Relaxed structures: P-3m1 Mg3Sb2(0001) on Pnma Sb2S3(100)

5 cells of Mg3Sb2(0001) on 2 of Sb2S3(100), with [1-100] along [010]; the film is strained by −1.6% and −2.8% in the plane and +1.4% along its normal. The learned potential PET-MAD placed the film on the substrate, for up to three pairs of terminations. DFT then relaxed up to 6 Å on each side of the interface, with the rest of the substrate held and the rest of the film rigid, and the same atoms of each slab alone.

The interface (60 Mg, 48 S and 72 Sb atoms), relaxed in r2SCAN+rVV10:
180
Lattice="-7.6777 0 0 -3.8389 -11.2201 0 0 0 64" pbc="T T F"
S -10.566 -9.139 6.563
S -6.727 -9.139 6.563
Sb -8.645 -10.792 7.253
Sb -4.806 -10.792 7.253
S -8.645 -6.275 7.304
S -4.806 -6.275 7.304
S -6.722 -1.448 8.38
S -2.883 -1.448 8.38
Sb -6.726 -7.391 8.491
Sb -2.887 -7.391 8.491
Sb -8.642 -3.622 9.241
Sb -4.803 -3.622 9.241
S -8.642 -9.914 9.523
S -4.803 -9.914 9.523
S -6.724 -4.971 10.275
S -2.885 -4.971 10.275
Sb -6.729 -0.419 10.616
Sb -2.89 -0.419 10.616
S -4.805 -2.197 11.292
S -0.966 -2.197 11.292
S -6.718 -7.751 12.294
S -2.879 -7.751 12.294
Sb -8.637 -5.997 12.946
Sb -4.799 -5.997 12.946
S -8.637 -10.539 13.218
S -4.799 -10.539 13.218
S -6.718 -4.241 14.066
S -2.879 -4.241 14.066
Sb -10.557 -9.272 14.311
Sb -6.718 -9.272 14.311
Sb -4.799 -1.948 14.967
Sb -0.96 -1.948 14.967
S -8.637 -6.979 15.212
S -4.799 -6.979 15.212
S -6.718 -0.681 16.06
S -2.879 -0.681 16.06
Sb -6.718 -5.224 16.332
Sb -2.879 -5.224 16.332
S -8.637 -3.47 16.985
S -4.799 -3.47 16.985
S -10.557 -9.08 18.015
S -6.718 -9.08 18.015
Sb -8.637 -10.834 18.668
Sb -4.799 -10.834 18.668
S -8.637 -6.291 18.939
S -4.799 -6.291 18.939
S -6.718 -1.369 19.788
S -2.879 -1.369 19.788
Sb -6.718 -7.558 20.033
Sb -2.879 -7.558 20.033
Sb -8.637 -3.662 20.689
Sb -4.799 -3.662 20.689
S -8.637 -9.851 20.933
S -4.799 -9.851 20.933
S -6.718 -4.929 21.782
S -2.879 -4.929 21.782
Sb -6.718 -0.387 22.054
Sb -2.879 -0.387 22.054
S -4.799 -2.14 22.706
S -0.96 -2.14 22.706
S -6.731 -7.76 23.683
S -2.867 -7.749 23.733
Sb -8.592 -6.181 24.289
Sb -4.697 -5.714 24.492
S -8.661 -10.535 24.699
S -4.835 -10.515 24.668
S -6.695 -4.231 25.415
S -2.997 -4.013 25.531
Sb -6.777 -9.152 25.749
Sb -10.553 -9.277 25.765
Sb -4.658 -2.314 26.197
Sb -0.944 -1.546 26.42
S -8.658 -7.011 26.645
S -4.799 -6.984 26.626
S -3.017 -0.736 27.511
Sb -6.74 -5.504 27.588
S -6.934 -0.349 27.692
S -8.585 -3.484 28.318
S -4.901 -3.38 28.494
Sb -2.905 -4.913 28.892
Mg -3.769 -10.747 29.931
Mg -3.878 -1.541 29.95
Mg -7.578 -8.344 30.597
Mg -7.563 -3.474 30.559
Sb -10.257 -8.462 31.093
Sb -6.417 -5.94 31.071
Sb -6.291 -10.677 31.178
Sb -2.585 -3.727 31.523
Sb -6.234 -1.353 31.562
Mg -3.818 -6.179 31.88
Mg -8.811 -10.397 32.923
Mg -4.911 -8.922 32.965
Mg -1.055 -1.301 33.046
Mg -8.51 -6.035 33.123
Mg -5.074 -3.456 33.064
Sb -7.357 -8.334 34.689
Sb -11.195 -10.584 34.84
Sb -3.517 -6.106 34.755
Sb -7.384 -3.84 34.769
Sb -3.509 -1.59 34.759
Mg -6.104 -10.578 35.794
Mg -9.943 -8.334 35.794
Mg -6.104 -6.09 35.794
Mg -2.266 -3.846 35.794
Mg -6.104 -1.602 35.794
Mg -11.2 -10.58 37.693
Mg -7.361 -8.336 37.693
Mg -3.522 -6.092 37.693
Mg -7.361 -3.848 37.693
Mg -3.522 -1.604 37.693
Sb -6.097 -10.579 38.738
Sb -9.936 -8.335 38.738
Sb -6.097 -6.091 38.738
Sb -2.258 -3.847 38.738
Sb -6.097 -1.603 38.738
Mg -8.653 -10.579 40.396
Mg -4.814 -8.335 40.396
Mg -8.653 -6.091 40.396
Mg -4.814 -3.846 40.396
Mg -0.975 -1.603 40.396
Sb -11.207 -10.579 42.054
Sb -7.369 -8.335 42.054
Sb -3.53 -6.091 42.054
Sb -7.369 -3.847 42.054
Sb -3.53 -1.603 42.054
Mg -6.104 -10.578 43.1
Mg -9.943 -8.334 43.1
Mg -6.104 -6.09 43.1
Mg -2.266 -3.846 43.1
Mg -6.104 -1.602 43.1
Mg -11.2 -10.58 44.999
Mg -7.361 -8.336 44.999
Mg -3.522 -6.092 44.999
Mg -7.361 -3.848 44.999
Mg -3.522 -1.604 44.999
Sb -6.097 -10.579 46.044
Sb -9.936 -8.335 46.044
Sb -6.097 -6.091 46.044
Sb -2.258 -3.847 46.044
Sb -6.097 -1.603 46.044
Mg -8.653 -10.579 47.702
Mg -4.814 -8.335 47.702
Mg -8.653 -6.091 47.702
Mg -4.814 -3.846 47.702
Mg -0.975 -1.603 47.702
Sb -11.207 -10.579 49.36
Sb -7.369 -8.335 49.36
Sb -3.53 -6.091 49.36
Sb -7.369 -3.847 49.36
Sb -3.53 -1.603 49.36
Mg -6.104 -10.578 50.406
Mg -9.943 -8.334 50.406
Mg -6.104 -6.09 50.406
Mg -2.266 -3.846 50.406
Mg -6.104 -1.602 50.406
Mg -11.2 -10.58 52.305
Mg -7.361 -8.336 52.305
Mg -3.522 -6.092 52.305
Mg -7.361 -3.848 52.305
Mg -3.522 -1.604 52.305
Sb -6.096 -10.58 53.347
Sb -9.934 -8.336 53.347
Sb -6.096 -6.092 53.347
Sb -2.257 -3.848 53.347
Sb -6.096 -1.604 53.347
Mg -8.642 -10.579 54.967
Mg -4.803 -8.335 54.967
Mg -8.642 -6.091 54.967
Mg -4.803 -3.847 54.967
Mg -0.965 -1.603 54.967
Sb -11.191 -10.58 56.704
Sb -7.352 -8.336 56.704
Sb -3.513 -6.092 56.704
Sb -7.352 -3.848 56.704
Sb -3.513 -1.604 56.704
Mg -6.089 -10.579 57.525
Mg -9.928 -8.335 57.525
Mg -6.089 -6.091 57.525
Mg -2.25 -3.847 57.525
Mg -6.089 -1.603 57.525

The strained slab of P-3m1 Mg3Sb2(0001) alone (60 Mg and 40 Sb atoms), relaxed in r2SCAN+rVV10:
100
Lattice="-7.6777 0 0 -3.8389 -11.2201 0 0 0 40.32" pbc="T T F"
Mg -3.642 -10.452 6.684
Mg -7.481 -8.208 6.684
Mg -3.642 -5.964 6.684
Mg -7.481 -3.72 6.684
Mg -3.642 -1.476 6.684
Sb -6.217 -10.452 7.478
Sb -10.056 -8.208 7.478
Sb -6.217 -5.964 7.478
Sb -2.378 -3.72 7.478
Sb -6.217 -1.476 7.478
Mg -8.753 -10.455 9.213
Mg -4.914 -8.211 9.213
Mg -8.753 -5.967 9.213
Mg -4.914 -3.723 9.213
Mg -1.075 -1.479 9.213
Sb -3.629 -10.456 10.859
Sb -7.467 -8.212 10.859
Sb -3.629 -5.968 10.859
Sb -7.467 -3.724 10.859
Sb -3.629 -1.48 10.859
Mg -6.202 -10.457 11.899
Mg -10.041 -8.213 11.899
Mg -6.202 -5.968 11.899
Mg -2.363 -3.724 11.899
Mg -6.202 -1.48 11.899
Mg -3.62 -10.458 13.798
Mg -7.459 -8.214 13.798
Mg -3.62 -5.97 13.798
Mg -7.459 -3.726 13.798
Mg -3.62 -1.482 13.798
Sb -6.194 -10.457 14.843
Sb -10.033 -8.213 14.843
Sb -6.194 -5.969 14.843
Sb -2.356 -3.725 14.843
Sb -6.194 -1.481 14.843
Mg -8.751 -10.457 16.501
Mg -4.912 -8.213 16.501
Mg -8.751 -5.969 16.501
Mg -4.912 -3.725 16.501
Mg -1.073 -1.481 16.501
Sb -3.627 -10.457 18.159
Sb -7.466 -8.213 18.159
Sb -3.627 -5.969 18.159
Sb -7.466 -3.725 18.159
Sb -3.627 -1.481 18.159
Mg -6.202 -10.457 19.205
Mg -10.041 -8.213 19.205
Mg -6.202 -5.968 19.205
Mg -2.363 -3.724 19.205
Mg -6.202 -1.48 19.205
Mg -3.62 -10.458 21.104
Mg -7.459 -8.214 21.104
Mg -3.62 -5.97 21.104
Mg -7.459 -3.726 21.104
Mg -3.62 -1.482 21.104
Sb -6.194 -10.457 22.149
Sb -10.033 -8.213 22.149
Sb -6.194 -5.969 22.149
Sb -2.356 -3.725 22.149
Sb -6.194 -1.481 22.149
Mg -8.751 -10.457 23.807
Mg -4.912 -8.213 23.807
Mg -8.751 -5.969 23.807
Mg -4.912 -3.725 23.807
Mg -1.073 -1.481 23.807
Sb -3.627 -10.457 25.465
Sb -7.466 -8.213 25.465
Sb -3.627 -5.969 25.465
Sb -7.466 -3.725 25.465
Sb -3.627 -1.481 25.465
Mg -6.202 -10.457 26.511
Mg -10.041 -8.213 26.511
Mg -6.202 -5.968 26.511
Mg -2.363 -3.724 26.511
Mg -6.202 -1.48 26.511
Mg -3.62 -10.458 28.41
Mg -7.459 -8.214 28.41
Mg -3.62 -5.97 28.41
Mg -7.459 -3.726 28.41
Mg -3.62 -1.482 28.41
Sb -6.193 -10.459 29.452
Sb -10.032 -8.215 29.452
Sb -6.193 -5.971 29.452
Sb -2.354 -3.727 29.452
Sb -6.193 -1.483 29.452
Mg -8.74 -10.457 31.072
Mg -4.901 -8.213 31.072
Mg -8.74 -5.969 31.072
Mg -4.901 -3.725 31.072
Mg -1.062 -1.481 31.072
Sb -3.611 -10.459 32.809
Sb -7.45 -8.215 32.809
Sb -3.611 -5.971 32.809
Sb -7.449 -3.727 32.809
Sb -3.611 -1.483 32.809
Mg -6.187 -10.457 33.63
Mg -10.025 -8.213 33.63
Mg -6.187 -5.969 33.63
Mg -2.348 -3.725 33.63
Mg -6.186 -1.481 33.63
